Relaxed structures from a DFT study of the Si-terminated fluorite NiSi2(111) / about 10 Å of melt-quenched TiN / Si-terminated fluorite NiSi2(111) junction

They can include metastable forms and reference structures, such as a clean host or a free molecule. Learned potentials proposed many of the starting structures, and made any amorphous part.

The stack (34 N, 48 Ni, 96 Si and 34 Ti atoms), relaxed in r2SCAN under constraints:
212
Lattice="7.6171 0 0 1.9043 9.8949 0 0 0 47" pbc="T T F"
Si 1.904 1.099 6.5
Si 5.713 1.099 6.5
Si 3.809 4.398 6.5
Si 7.617 4.398 6.5
Si 1.904 7.696 6.5
Si 5.713 7.696 6.5
Ni 0 0 7.277
Ni 3.809 0 7.277
Ni 1.904 3.298 7.277
Ni 5.713 3.298 7.277
Ni 3.809 6.597 7.277
Ni 7.617 6.597 7.277
Si 3.809 2.199 8.055
Si 7.617 2.199 8.055
Si 1.904 5.497 8.055
Si 5.713 5.497 8.055
Si 3.809 8.795 8.055
Si 7.617 8.795 8.055
Si 0 0 9.61
Si 3.809 0 9.61
Si 1.904 3.298 9.61
Si 5.713 3.298 9.61
Si 3.809 6.597 9.61
Si 7.617 6.597 9.61
Ni 3.809 2.199 10.387
Ni 7.617 2.199 10.387
Ni 1.904 5.497 10.387
Ni 5.713 5.497 10.387
Ni 3.809 8.795 10.387
Ni 7.617 8.795 10.387
Si 1.904 1.099 11.165
Si 5.713 1.099 11.165
Si 3.809 4.398 11.165
Si 7.617 4.398 11.165
Si 1.904 7.696 11.165
Si 5.713 7.696 11.165
Si 3.797 2.194 12.722
Si 7.618 2.184 12.731
Si 1.91 5.504 12.716
Si 5.728 5.492 12.723
Si 3.808 8.782 12.725
Si 7.607 8.806 12.726
Ni 1.905 1.067 13.489
Ni 5.692 1.113 13.501
Ni 3.809 4.404 13.46
Ni 7.644 4.388 13.468
Ni 1.884 7.705 13.483
Ni 5.719 7.69 13.49
Si 3.798 6.602 14.249
Si 7.599 0.003 14.282
Si 1.926 3.27 14.257
Si 5.719 3.323 14.252
Si 7.617 6.58 14.287
Si 5.712 9.88 14.345
Si 3.814 4.414 15.813
Si 7.675 4.354 15.824
Si 1.884 7.721 15.849
Si 1.9 1.036 15.893
Si 5.685 1.137 15.879
Si 5.727 7.687 15.865
Ni 1.973 3.218 16.522
Ni 5.738 3.392 16.513
Ni 3.771 6.609 16.507
Ni 7.561 0.02 16.553
Ni 7.63 6.527 16.573
Ni 5.733 9.856 16.657
Si 1.921 5.42 17.31
Si 5.68 5.549 17.307
Si 3.896 2.247 17.382
Si 7.579 2.219 17.363
Si 7.707 8.622 17.443
Si 3.741 8.775 17.403
N 2.203 5.074 19.023
Ti 4.869 0.356 19.115
N 4.397 2.291 19.075
N 5.499 5.692 19.09
N 3.355 8.465 19.09
Ti 1.588 3.167 19.155
Ti 3.645 6.423 19.285
Ti 5.855 3.691 19.413
Ti 6.872 7.125 19.563
Ti 9.218 8.614 20.072
N 5.924 8.778 20.239
N 6.323 0.4 20.31
N 2.035 1.621 20.286
N 7.741 3.701 20.393
Ti 4.2 9.615 20.532
Ti 1.177 5.558 20.694
Ti 7.763 1.583 20.903
N 5.046 3.767 21.175
N 3.083 6.413 21.157
Ti 3.7 2.386 21.427
N 8.158 7.487 21.374
N 2.637 9.323 21.636
Ti 7.014 9.21 21.766
Ti 6.783 4.029 22.187
Ti 4.013 5.111 22.256
N 4.487 1.044 22.579
N 7.457 2.176 22.72
N 2.944 3.45 22.834
Ti 2.476 7.5 22.785
Ti 7.363 6.717 23.023
N 5.715 5.555 23.202
Ti 0.654 0.378 23.381
N 6.226 8.367 23.443
N 8.153 4.88 23.458
Ti 3.37 0.194 23.937
N 3.275 5.906 23.914
Ti 5.84 1.829 24.014
N 3.652 8.591 24.015
Ti 1.162 3.089 24.069
N 8.765 7.485 24.321
Ti 4.922 7.106 24.391
N 6.682 0.173 24.501
N 1.745 1.297 24.65
Ti 3.755 3.939 24.701
Ti 6.551 4.7 24.966
Ti 1.574 5.667 25.072
N 4.286 2.004 25.185
Ti 7.416 8.537 25.212
N 7.034 2.856 25.472
Ti 2.562 8.262 25.737
N 2.169 3.809 25.902
Ti 7.695 1 26.108
N 4.901 4.801 26.113
N 5.601 7.77 26.173
Ti 2.692 1.813 26.366
N 7.614 5.656 26.455
N 2.694 6.577 26.625
N 3.575 9.879 26.746
N 8.625 8.884 26.84
Ti 5.363 2.699 26.886
Ti 8.129 3.657 27.105
Ti 3.271 4.852 27.311
Ti 5.896 6.078 27.275
Ti 5.055 9.08 27.491
N 4.108 1.064 27.675
Ti 8.675 6.865 27.727
N 7.059 1.815 27.821
Ti 5.833 0.07 28.152
Si 5.366 4.47 29.259
Si 3.611 1.408 29.39
Si 1.623 4.69 29.37
Si 3.587 7.977 29.365
Si 7.454 1.484 29.499
Si 7.16 7.899 29.493
Ni 3.541 5.74 30.134
Ni 7.269 5.727 30.071
Ni 1.72 2.499 30.159
Ni 9.22 9.038 30.191
Ni 5.467 2.433 30.319
Ni 5.444 9.128 30.269
Si 1.626 0.262 30.871
Si 3.587 3.584 30.935
Si 7.363 3.582 30.9
Si 1.613 6.833 30.872
Si 5.383 6.864 30.916
Si 5.446 0.271 30.997
Si 7.318 5.759 32.418
Si 1.653 2.475 32.458
Si 3.528 5.749 32.455
Si 5.443 9.074 32.528
Si 9.245 9.059 32.473
Si 5.44 2.461 32.554
Ni 7.363 3.573 33.248
Ni 1.614 6.843 33.231
Ni 1.624 0.276 33.253
Ni 5.449 0.257 33.316
Ni 3.533 3.572 33.285
Ni 5.431 6.857 33.253
Si 3.532 1.366 34.036
Si 7.354 1.372 34.037
Si 1.632 4.664 34.045
Si 5.448 4.665 34.038
Si 7.341 7.948 34.038
Si 3.52 7.96 34.02
Si 1.628 0.266 35.592
Si 5.437 0.266 35.592
Si 3.532 3.564 35.592
Si 7.341 3.564 35.592
Si 1.628 6.862 35.592
Si 5.437 6.862 35.592
Ni 3.532 1.365 36.369
Ni 7.341 1.365 36.369
Ni 1.628 4.663 36.369
Ni 5.437 4.663 36.369
Ni 3.532 7.962 36.369
Ni 7.341 7.962 36.369
Si 1.628 2.464 37.146
Si 5.437 2.464 37.146
Si 3.532 5.763 37.146
Si 7.341 5.763 37.146
Si 5.437 9.061 37.146
Si 9.245 9.061 37.146
Si 3.532 1.365 38.701
Si 7.341 1.365 38.701
Si 1.628 4.663 38.701
Si 5.437 4.663 38.701
Si 3.532 7.962 38.701
Si 7.341 7.962 38.701
Ni 1.628 2.464 39.479
Ni 5.437 2.464 39.479
Ni 3.532 5.763 39.479
Ni 7.341 5.763 39.479
Ni 5.437 9.061 39.479
Ni 9.245 9.061 39.479
Si 1.628 0.266 40.256
Si 5.437 0.266 40.256
Si 3.532 3.564 40.256
Si 7.341 3.564 40.256
Si 1.628 6.862 40.256
Si 5.437 6.862 40.256

The stack (34 N, 48 Ni, 96 Si and 34 Ti atoms), relaxed in r2SCAN under constraints:
212
Lattice="7.6171 0 0 1.9043 9.8949 0 0 0 47" pbc="T T F"
Si 1.904 1.099 6.5
Si 5.713 1.099 6.5
Si 3.809 4.398 6.5
Si 7.617 4.398 6.5
Si 1.904 7.696 6.5
Si 5.713 7.696 6.5
Ni 0 0 7.277
Ni 3.809 0 7.277
Ni 1.904 3.298 7.277
Ni 5.713 3.298 7.277
Ni 3.809 6.597 7.277
Ni 7.617 6.597 7.277
Si 3.809 2.199 8.055
Si 7.617 2.199 8.055
Si 1.904 5.497 8.055
Si 5.713 5.497 8.055
Si 3.809 8.795 8.055
Si 7.617 8.795 8.055
Si 0 0 9.61
Si 3.809 0 9.61
Si 1.904 3.298 9.61
Si 5.713 3.298 9.61
Si 3.809 6.597 9.61
Si 7.617 6.597 9.61
Ni 3.809 2.199 10.387
Ni 7.617 2.199 10.387
Ni 1.904 5.497 10.387
Ni 5.713 5.497 10.387
Ni 3.809 8.795 10.387
Ni 7.617 8.795 10.387
Si 1.904 1.099 11.165
Si 5.713 1.099 11.165
Si 3.809 4.398 11.165
Si 7.617 4.398 11.165
Si 1.904 7.696 11.165
Si 5.713 7.696 11.165
Si 3.811 2.195 12.73
Si 7.614 2.199 12.718
Si 1.903 5.491 12.73
Si 5.714 5.494 12.714
Si 3.819 8.785 12.726
Si 7.633 8.798 12.715
Ni 1.891 1.088 13.48
Ni 5.723 1.102 13.492
Ni 3.817 4.39 13.506
Ni 7.602 4.4 13.473
Ni 1.903 7.693 13.484
Ni 5.748 7.69 13.482
Si 3.806 0.004 14.249
Si 1.887 3.293 14.239
Si 3.82 6.605 14.238
Si 5.724 3.291 14.326
Si 7.644 6.577 14.33
Si 1.902 9.883 14.297
Si 1.878 1.087 15.846
Si 5.761 7.711 15.82
Si 5.741 1.099 15.861
Si 3.79 4.398 15.872
Si 7.612 4.368 15.857
Si 1.94 7.678 15.858
Ni 3.802 0.006 16.512
Ni 1.865 3.286 16.484
Ni 3.866 6.635 16.49
Ni 5.714 3.268 16.641
Ni 1.903 9.865 16.598
Ni 7.678 6.553 16.656
Si 5.694 5.481 17.238
Si 3.747 2.184 17.278
Si 7.592 8.785 17.321
Si 3.813 8.789 17.443
Si 7.672 2.126 17.522
Si 2.051 5.431 17.461
N 3.38 2.032 18.993
N 2.817 5.31 19.043
N 5.533 5.465 19.005
Ti 4.021 0.064 19.124
Ti 7.187 6.824 19.254
Ti 4.274 6.896 19.348
Ti 9.182 9.834 19.294
Ti 6.677 3.789 19.388
Ti 3.986 3.772 19.753
Ti 1.664 2.164 20.085
N 7.848 5.083 20.073
N 5.788 8.111 20.136
N 5.643 0.566 20.166
N 8.723 7.77 20.23
Ti 1.897 5.897 20.679
N 1.07 0.411 20.787
N 5.686 3.505 20.995
Ti 7.303 8.898 21.22
N 2.779 3.282 21.264
N 3.543 6.826 21.28
Ti 2.401 8.566 21.518
Ti 6.919 1.375 21.95
Ti 7.159 5.007 21.957
Ti 5.054 7.79 22.053
Ti 2.234 0.559 22.533
Ti 4.403 3.158 22.475
N 1.444 5.355 22.572
N 8.554 9.298 22.636
N 6.442 6.641 22.671
N 5.958 9.402 22.861
Ti 1.587 3.282 23.081
N 3.555 8.566 23.323
N 5.681 1.94 23.409
N 4.14 4.759 23.368
Ti 3.042 6.433 23.38
N 0.615 1.45 23.627
N 3.07 2.032 23.692
N 7.189 4.246 23.735
Ti 7.272 8.042 23.938
Ti 2.037 9.408 24.222
Ti 4.427 0.737 24.288
Ti 5.713 5.543 24.358
N 1.473 7.345 24.391
Ti 8.489 5.472 24.73
Ti 6.791 2.745 24.751
N 1.724 3.698 25.152
Ti 1.751 1.559 25.321
Ti 3.601 4.265 25.323
N 3.798 6.198 25.369
N 6.787 6.823 25.443
N 7.714 9.526 25.542
Ti 4.181 8.179 25.555
N 5.497 3.859 25.703
N 3.188 0.284 25.816
N 2.681 9.307 26.185
Ti 8.68 7.775 26.301
N 7.784 2.264 26.512
N 1.176 5.812 26.853
Ti 6.28 9.479 27.009
Ti 7.071 0.647 27.09
Ti 1.276 3.878 27.167
Ti 3.252 6.177 27.313
Ti 6.712 6.301 27.337
Ti 5.196 3.288 27.487
N 3.33 3.999 27.456
N 5.007 7.683 27.455
N 5.201 1.299 27.674
Ti 3.246 8.819 28.107
Si 8.704 7.714 28.991
Si 1.302 1.171 29.247
Si 3.223 4.317 29.245
Si 6.951 4.379 29.22
Si 5.14 7.603 29.258
Si 5.096 1.118 29.409
Ni 1.289 3.307 30.013
Ni 3.166 6.585 29.993
Ni 6.98 6.568 30.034
Ni 5.1 9.835 30.02
Ni 8.932 9.883 30.036
Ni 5.089 3.294 30.171
Si 3.168 2.163 30.787
Si 7.023 2.189 30.785
Si 1.269 5.5 30.76
Si 5.075 5.484 30.814
Si 3.173 8.772 30.821
Si 7.029 8.767 30.769
Si 1.285 3.293 32.328
Si 3.171 6.568 32.302
Si 6.996 6.577 32.334
Si 5.094 9.859 32.323
Si 8.915 9.871 32.337
Si 5.089 3.283 32.415
Ni 3.172 2.163 33.137
Ni 7.011 2.171 33.137
Ni 1.278 5.479 33.141
Ni 3.193 8.765 33.14
Ni 7.007 8.782 33.131
Ni 5.083 5.497 33.159
Si 1.283 1.071 33.915
Si 5.093 1.08 33.903
Si 3.178 4.375 33.907
Si 6.995 4.38 33.906
Si 5.1 7.685 33.915
Si 8.901 7.673 33.908
Si 3.189 2.177 35.465
Si 6.998 2.177 35.465
Si 1.285 5.475 35.465
Si 5.093 5.475 35.465
Si 3.189 8.774 35.465
Si 6.998 8.774 35.465
Ni 1.285 1.078 36.243
Ni 5.093 1.078 36.243
Ni 3.189 4.376 36.243
Ni 6.998 4.376 36.243
Ni 5.093 7.674 36.243
Ni 8.902 7.674 36.243
Si 1.285 3.276 37.02
Si 5.093 3.276 37.02
Si 3.189 6.575 37.02
Si 6.998 6.575 37.02
Si 5.093 9.873 37.02
Si 8.902 9.873 37.02
Si 1.285 1.078 38.575
Si 5.093 1.078 38.575
Si 3.189 4.376 38.575
Si 6.998 4.376 38.575
Si 5.093 7.674 38.575
Si 8.902 7.674 38.575
Ni 1.285 3.276 39.352
Ni 5.093 3.276 39.352
Ni 3.189 6.575 39.352
Ni 6.998 6.575 39.352
Ni 5.093 9.873 39.352
Ni 8.902 9.873 39.352
Si 3.189 2.177 40.13
Si 6.998 2.177 40.13
Si 1.285 5.475 40.13
Si 5.093 5.475 40.13
Si 3.189 8.774 40.13
Si 6.998 8.774 40.13

The stack (34 N, 48 Ni, 96 Si and 34 Ti atoms), relaxed in r2SCAN under constraints:
212
Lattice="7.6171 0 0 1.9043 9.8949 0 0 0 47" pbc="T T F"
Si 1.904 1.099 6.5
Si 5.713 1.099 6.5
Si 3.809 4.398 6.5
Si 7.617 4.398 6.5
Si 1.904 7.696 6.5
Si 5.713 7.696 6.5
Ni 0 0 7.277
Ni 3.809 0 7.277
Ni 1.904 3.298 7.277
Ni 5.713 3.298 7.277
Ni 3.809 6.597 7.277
Ni 7.617 6.597 7.277
Si 3.809 2.199 8.055
Si 7.617 2.199 8.055
Si 1.904 5.497 8.055
Si 5.713 5.497 8.055
Si 3.809 8.795 8.055
Si 7.617 8.795 8.055
Si 0 0 9.61
Si 3.809 0 9.61
Si 1.904 3.298 9.61
Si 5.713 3.298 9.61
Si 3.809 6.597 9.61
Si 7.617 6.597 9.61
Ni 3.809 2.199 10.387
Ni 7.617 2.199 10.387
Ni 1.904 5.497 10.387
Ni 5.713 5.497 10.387
Ni 3.809 8.795 10.387
Ni 7.617 8.795 10.387
Si 1.904 1.099 11.165
Si 5.713 1.099 11.165
Si 3.809 4.398 11.165
Si 7.617 4.398 11.165
Si 1.904 7.696 11.165
Si 5.713 7.696 11.165
Si 3.809 2.2 12.718
Si 7.611 2.194 12.731
Si 1.899 5.503 12.724
Si 5.72 5.508 12.712
Si 3.799 8.8 12.736
Si 7.611 8.789 12.713
Ni 1.91 1.106 13.486
Ni 5.701 1.077 13.474
Ni 3.826 4.41 13.462
Ni 7.605 4.403 13.489
Ni 1.884 7.698 13.531
Ni 5.714 7.701 13.497
Si 1.907 3.316 14.24
Si 3.787 0.007 14.318
Si 7.616 0.024 14.313
Si 5.704 3.279 14.272
Si 3.8 6.597 14.273
Si 7.593 6.588 14.335
Si 5.685 1.089 15.837
Si 3.789 4.415 15.8
Si 5.68 7.699 15.844
Si 1.878 1.159 15.877
Si 7.582 4.402 15.856
Si 1.866 7.701 15.892
Ni 5.654 3.243 16.533
Ni 1.91 3.384 16.491
Ni 7.622 0.049 16.604
Ni 3.787 6.62 16.551
Ni 5.644 9.877 16.63
Ni 7.538 6.573 16.678
Si 7.558 8.85 17.224
Si 5.546 5.412 17.318
Si 3.689 2.213 17.376
Si 3.734 8.763 17.393
Si 7.615 2.461 17.52
Si 1.939 5.55 17.491
N 3.313 2.03 19.115
N 5.399 5.212 19.061
Ti 5.957 7.863 19.135
N 3.48 8.51 19.137
N 8.082 2.962 19.225
Ti 5.049 0.769 19.274
Ti 1.072 0.853 19.311
Ti 7.358 5.069 19.252
Ti 8.98 8.25 19.34
Ti 2.322 3.667 19.383
Ti 3.769 6.341 19.549
N 6.903 0.328 19.571
N 7.553 6.983 19.95
N 5.803 9.505 20.338
N 3.064 4.974 20.752
Ti 5.239 4.2 20.907
N 5.474 2.137 20.965
Ti 3.381 1.489 21.143
N 5.017 7.055 21.054
Ti 3.989 8.84 21.12
N 7.194 4.669 21.162
N 1.357 0.897 21.262
Ti 1.223 6.067 21.262
N 1.662 8.23 21.324
Ti 8.031 2.844 21.47
Ti 6.852 0.326 21.586
Ti 6.872 8.095 21.665
Ti 3.015 4.084 22.603
N 7.197 9.702 22.907
Ti 5.358 2.299 23.013
N 5.042 4.482 22.996
Ti 4.602 6.704 22.982
N 7.622 6.759 22.976
N 3.328 1.989 23.075
Ti 7.033 4.915 23.131
N 3.784 8.643 23.134
N 7.328 1.526 23.241
N 1.082 3.791 23.2
Ti 1.901 7.771 23.227
Ti 1.578 0.761 23.276
N 2.747 6.046 23.39
Ti 5.57 9.092 24.112
Ti 6.298 0.196 24.648
Ti 7.581 2.684 24.888
Ti 1.768 4.72 24.91
N 5.444 2.378 25.041
N 5.219 7.236 25.028
Ti 3.451 2.117 25.074
Ti 7.307 7.086 25.144
N 9.149 8.18 25.097
N 2.422 0.391 25.163
Ti 5.046 4.511 25.245
N 7.274 4.907 25.212
Ti 3.293 7.149 25.561
N 6.859 9.229 25.793
N 1.736 3.003 25.921
N 3.299 5.334 26.054
N 7.277 1.01 26.261
Ti 1.58 1.175 26.692
Ti 5.543 8.299 26.868
Ti 8.739 8.863 26.919
Ti 5.567 2.091 27.033
N 3.658 1.741 27.216
Ti 7.226 5.124 27.211
N 7.241 7.098 27.232
N 3.365 8.14 27.223
Ti 3.075 3.843 27.27
N 5.474 4.111 27.318
Si 3.47 1.027 28.86
Si 3.366 7.644 28.898
Si 7.158 0.903 29.02
Si 7.207 7.491 28.982
Si 1.357 4.317 29.055
Si 5.289 4.254 29.078
Ni 1.488 2.022 29.7
Ni 3.365 5.362 29.748
Ni 5.343 8.691 29.676
Ni 9.059 8.619 29.783
Ni 5.334 2.056 29.863
Ni 7.134 5.354 29.895
Si 3.378 3.13 30.478
Si 7.224 3.132 30.548
Si 1.473 6.445 30.516
Si 5.242 6.498 30.478
Si 3.389 9.722 30.461
Si 7.202 9.76 30.547
Si 1.489 2.029 32.033
Si 3.38 5.356 32.043
Si 5.301 8.657 32.005
Si 5.301 2.032 32.121
Si 7.177 5.348 32.137
Si 9.093 8.637 32.069
Ni 3.382 3.143 32.848
Ni 3.391 9.73 32.839
Ni 7.217 3.129 32.888
Ni 1.481 6.439 32.874
Ni 5.27 6.464 32.865
Ni 7.193 9.728 32.894
Si 3.379 0.943 33.634
Si 7.203 0.931 33.638
Si 1.492 4.241 33.638
Si 5.288 4.249 33.62
Si 3.379 7.543 33.64
Si 7.187 7.536 33.639
Si 3.381 3.139 35.192
Si 7.19 3.139 35.192
Si 1.477 6.438 35.192
Si 5.286 6.438 35.192
Si 3.381 9.736 35.192
Si 7.19 9.736 35.192
Ni 3.381 0.941 35.969
Ni 7.19 0.941 35.969
Ni 1.477 4.239 35.969
Ni 5.286 4.239 35.969
Ni 3.381 7.537 35.969
Ni 7.19 7.537 35.969
Si 1.477 2.04 36.746
Si 5.286 2.04 36.746
Si 3.381 5.338 36.746
Si 7.19 5.338 36.746
Si 5.286 8.637 36.746
Si 9.094 8.637 36.746
Si 3.381 0.941 38.301
Si 7.19 0.941 38.301
Si 1.477 4.239 38.301
Si 5.286 4.239 38.301
Si 3.381 7.537 38.301
Si 7.19 7.537 38.301
Ni 1.477 2.04 39.079
Ni 5.286 2.04 39.079
Ni 3.381 5.338 39.079
Ni 7.19 5.338 39.079
Ni 5.286 8.637 39.079
Ni 9.094 8.637 39.079
Si 3.381 3.139 39.856
Si 7.19 3.139 39.856
Si 1.477 6.438 39.856
Si 5.286 6.438 39.856
Si 3.381 9.736 39.856
Si 7.19 9.736 39.856

One of the parted halves (34 N, 30 Ni, 60 Si and 34 Ti atoms), relaxed in r2SCAN with the first 36 atoms held:
158
Lattice="7.6171 0 0 1.9043 9.8949 0 0 0 47" pbc="T T F"
Si 1.904 1.099 6.5
Si 5.713 1.099 6.5
Si 3.809 4.398 6.5
Si 7.617 4.398 6.5
Si 1.904 7.696 6.5
Si 5.713 7.696 6.5
Ni 0 0 7.277
Ni 3.809 0 7.277
Ni 1.904 3.298 7.277
Ni 5.713 3.298 7.277
Ni 3.809 6.597 7.277
Ni 7.617 6.597 7.277
Si 3.809 2.199 8.055
Si 7.617 2.199 8.055
Si 1.904 5.497 8.055
Si 5.713 5.497 8.055
Si 3.809 8.795 8.055
Si 7.617 8.795 8.055
Si 0 0 9.61
Si 3.809 0 9.61
Si 1.904 3.298 9.61
Si 5.713 3.298 9.61
Si 3.809 6.597 9.61
Si 7.617 6.597 9.61
Ni 3.809 2.199 10.387
Ni 7.617 2.199 10.387
Ni 1.904 5.497 10.387
Ni 5.713 5.497 10.387
Ni 3.809 8.795 10.387
Ni 7.617 8.795 10.387
Si 1.904 1.099 11.165
Si 5.713 1.099 11.165
Si 3.809 4.398 11.165
Si 7.617 4.398 11.165
Si 1.904 7.696 11.165
Si 5.713 7.696 11.165
Si 3.799 2.195 12.723
Si 7.62 2.184 12.731
Si 1.911 5.504 12.716
Si 5.73 5.493 12.723
Si 3.81 8.783 12.725
Si 7.609 8.807 12.726
Ni 1.907 1.067 13.49
Ni 5.694 1.113 13.501
Ni 3.811 4.404 13.461
Ni 7.646 4.389 13.469
Ni 1.887 7.706 13.483
Ni 5.721 7.691 13.491
Si 7.601 0.003 14.283
Si 1.928 3.27 14.258
Si 5.721 3.323 14.254
Si 3.8 6.603 14.25
Si 7.62 6.581 14.288
Si 5.715 9.881 14.347
Si 3.817 4.416 15.814
Si 7.677 4.355 15.826
Si 1.904 1.037 15.896
Si 5.688 1.138 15.88
Si 1.887 7.723 15.851
Si 5.731 7.689 15.866
Ni 1.976 3.219 16.524
Ni 5.74 3.393 16.516
Ni 3.775 6.612 16.508
Ni 7.565 0.021 16.556
Ni 7.634 6.528 16.574
Ni 5.738 9.858 16.659
Si 1.926 5.422 17.311
Si 5.684 5.55 17.308
Si 3.899 2.248 17.387
Si 7.581 2.22 17.366
Si 7.711 8.622 17.448
Si 3.746 8.777 17.406
N 2.21 5.075 19.023
Ti 4.87 0.354 19.122
N 4.396 2.29 19.082
N 5.504 5.692 19.09
N 3.36 8.467 19.094
Ti 1.594 3.168 19.157
Ti 3.65 6.424 19.286
Ti 5.859 3.691 19.414
Ti 6.877 7.125 19.566
Ti 9.224 8.612 20.076
N 5.928 8.773 20.246
N 6.326 0.396 20.315
N 2.034 1.619 20.286
N 7.748 3.703 20.393
Ti 4.205 9.615 20.536
Ti 1.185 5.56 20.696
Ti 7.765 1.584 20.903
N 5.052 3.765 21.177
N 3.09 6.415 21.158
Ti 3.699 2.389 21.419
N 8.162 7.485 21.38
N 2.645 9.318 21.64
Ti 7.019 9.206 21.77
Ti 6.79 4.036 22.182
Ti 4.016 5.11 22.256
N 4.472 1.04 22.57
N 7.458 2.177 22.717
N 2.944 3.453 22.829
Ti 2.487 7.498 22.793
Ti 7.369 6.712 23.029
N 5.719 5.56 23.192
Ti 0.652 0.374 23.383
N 8.156 4.884 23.468
N 6.233 8.369 23.454
Ti 3.367 0.194 23.942
N 3.279 5.903 23.915
Ti 5.828 1.833 23.988
N 3.654 8.587 24.027
Ti 1.141 3.086 24.081
N 8.781 7.487 24.331
Ti 4.933 7.098 24.395
N 6.657 0.186 24.488
N 1.742 1.3 24.646
Ti 3.744 3.939 24.694
Ti 6.555 4.704 24.97
Ti 1.576 5.664 25.083
N 4.279 1.999 25.168
Ti 7.444 8.532 25.202
N 7.036 2.863 25.467
Ti 2.625 8.257 25.781
N 2.156 3.802 25.914
Ti 7.691 1.011 26.086
N 4.896 4.804 26.095
N 5.581 7.793 26.201
Ti 2.697 1.822 26.372
N 7.602 5.662 26.457
N 2.703 6.552 26.638
N 1.682 0.003 26.73
Ti 5.37 2.701 26.834
N 8.636 8.862 26.826
Ti 8.106 3.668 27.166
Ti 3.283 4.794 27.328
Ti 5.869 6.083 27.28
Ti 5.037 9.114 27.518
N 4.16 1.091 27.684
Ti 8.69 6.869 27.72
N 7.027 1.79 27.819
Ti 5.872 0.089 28.125
Si 5.451 4.482 29.259
Si 3.708 1.428 29.429
Si 1.636 4.738 29.35
Si 3.608 8.06 29.351
Si 7.42 1.53 29.55
Si 7.314 7.997 29.613
Ni 1.755 2.557 29.914
Ni 3.576 5.798 29.863
Ni 7.304 5.769 29.852
Ni 9.29 9.136 30.159
Ni 5.517 9.152 30.256
Ni 5.519 2.513 30.435
Si 1.712 0.366 30.64
Si 5.416 6.844 30.601
Si 1.698 6.889 30.646
Si 3.587 3.64 30.679
Si 7.442 3.671 30.759
Si 5.5 0.339 30.993

One of the parted halves (18 Ni and 36 Si atoms), relaxed in r2SCAN with the first 36 atoms held:
54
Lattice="7.6171 0 0 1.9043 9.8949 0 0 0 47" pbc="T T F"
Si 1.628 0.266 35.592
Si 5.437 0.266 35.592
Si 3.532 3.564 35.592
Si 7.341 3.564 35.592
Si 1.628 6.862 35.592
Si 5.437 6.862 35.592
Ni 3.532 1.365 36.369
Ni 7.341 1.365 36.369
Ni 1.628 4.663 36.369
Ni 5.437 4.663 36.369
Ni 3.532 7.962 36.369
Ni 7.341 7.962 36.369
Si 1.628 2.464 37.146
Si 5.437 2.464 37.146
Si 3.532 5.763 37.146
Si 7.341 5.763 37.146
Si 5.437 9.061 37.146
Si 9.245 9.061 37.146
Si 3.532 1.365 38.701
Si 7.341 1.365 38.701
Si 1.628 4.663 38.701
Si 5.437 4.663 38.701
Si 3.532 7.962 38.701
Si 7.341 7.962 38.701
Ni 1.628 2.464 39.479
Ni 5.437 2.464 39.479
Ni 3.532 5.763 39.479
Ni 7.341 5.763 39.479
Ni 5.437 9.061 39.479
Ni 9.245 9.061 39.479
Si 1.628 0.266 40.256
Si 5.437 0.266 40.256
Si 3.532 3.564 40.256
Si 7.341 3.564 40.256
Si 1.628 6.862 40.256
Si 5.437 6.862 40.256
Si 1.631 2.462 32.601
Si 5.44 2.462 32.602
Si 3.536 5.761 32.601
Si 7.344 5.761 32.601
Si 5.44 9.059 32.602
Si 9.248 9.059 32.601
Ni 1.632 0.262 33.305
Ni 5.44 0.262 33.304
Ni 3.537 3.56 33.305
Ni 7.345 3.56 33.305
Ni 1.633 6.858 33.305
Ni 5.441 6.859 33.306
Si 3.537 1.36 34.003
Si 7.346 1.36 34.003
Si 1.633 4.659 34.003
Si 5.442 4.659 34.003
Si 3.537 7.957 34.004
Si 7.346 7.957 34.003
